Relaxed surfaces of CaCu4Ga2 (I4/mmm)

Miller indices refer to the conventional cell with roughly a = 6.5 Å, c = 5.0 Å. A slab's termination, or an adsorbate's site, needn't be the most stable one. Unless it was free, the lattice is the bulk crystal's, which may come from another functional.

A (112) slab with N added as an adsorbate (4 Ca, 16 Cu, 8 Ga and 1 N atoms), relaxed in RPBE with the first 15 atoms held:
29
Lattice="5.321 0 0 0 9.2697 0 0 0 23.5739" pbc="T T F"
Cu 4.826 0 6.618
Ca 1.154 4.635 6.905
Ga 3.924 2.352 6.954
Ga 3.924 6.917 6.954
Cu 1.177 1.714 7.316
Cu 1.177 7.555 7.316
Cu 2.76 0 8.07
Cu 3.723 4.635 8.371
Cu 5.312 2.915 9.328
Cu 5.312 6.355 9.328
Ga 2.73 2.287 9.416
Ga 2.73 6.983 9.416
Ca 5.265 0 9.57
Cu 1.613 4.635 10.043
Cu 2.424 0 11.031
Ca 4.053 4.669 11.519
Ga 1.324 2.373 11.641
Ga 1.286 6.933 11.619
Cu 3.998 1.716 11.827
Cu 4.141 7.672 11.784
Cu 0.45 0.225 12.749
Cu 1.243 4.592 12.897
Cu 2.617 6.392 13.705
Cu 2.878 2.982 13.83
Ga 0.089 2.57 14.12
Ga 0.443 7.463 14.244
Ca 3.173 9.149 14.42
Cu 4.548 4.965 14.525
N 4.056 6.872 14.813

A (112) slab with N added as an adsorbate (4 Ca, 16 Cu, 8 Ga and 1 N atoms), relaxed in RPBE with the first 15 atoms held:
29
Lattice="5.321 0 0 0 9.2697 0 0 0 23.5739" pbc="T T F"
Cu 4.826 0 6.618
Ca 1.154 4.635 6.905
Ga 3.924 2.352 6.954
Ga 3.924 6.917 6.954
Cu 1.177 1.714 7.316
Cu 1.177 7.555 7.316
Cu 2.76 0 8.07
Cu 3.723 4.635 8.371
Cu 5.312 2.915 9.328
Cu 5.312 6.355 9.328
Ga 2.73 2.287 9.416
Ga 2.73 6.983 9.416
Ca 5.265 0 9.57
Cu 1.613 4.635 10.043
Cu 2.424 0 11.031
Ca 4.156 4.635 11.494
Cu 4.022 1.735 11.769
Ga 1.338 2.302 11.774
Ga 1.338 6.968 11.774
Cu 4.022 7.534 11.769
Cu 0.324 0 12.55
Cu 1.441 4.635 12.827
Cu 3.003 3.047 13.822
Cu 3.003 6.223 13.822
Ca 2.742 0 14.311
Ga 5.301 2.004 14.337
Ga 5.301 7.266 14.337
Cu 4.85 4.635 14.491
N 0.259 0 14.628

A (112) slab (4 Ca, 16 Cu and 8 Ga atoms), relaxed in RPBE with the first 15 atoms held:
28
Lattice="5.321 0 0 0 9.2697 0 0 0 23.5739" pbc="T T F"
Cu 4.826 0 6.618
Ca 1.154 4.635 6.905
Ga 3.924 2.352 6.954
Ga 3.924 6.917 6.954
Cu 1.177 1.714 7.316
Cu 1.177 7.555 7.316
Cu 2.76 0 8.07
Cu 3.723 4.635 8.371
Cu 5.312 2.915 9.328
Cu 5.312 6.355 9.328
Ga 2.73 2.287 9.416
Ga 2.73 6.983 9.416
Ca 5.265 0 9.57
Cu 1.613 4.635 10.043
Cu 2.424 0 11.031
Ca 4.093 4.636 11.506
Ga 1.313 2.345 11.669
Ga 1.313 6.925 11.669
Cu 4.048 1.72 11.758
Cu 4.049 7.551 11.756
Cu 0.321 0.001 12.691
Cu 1.291 4.635 12.957
Cu 2.873 2.938 13.78
Cu 2.869 6.335 13.778
Ga 0.114 2.279 14.133
Ga 0.112 6.995 14.132
Ca 2.882 0.002 14.161
Cu 4.576 4.638 14.465
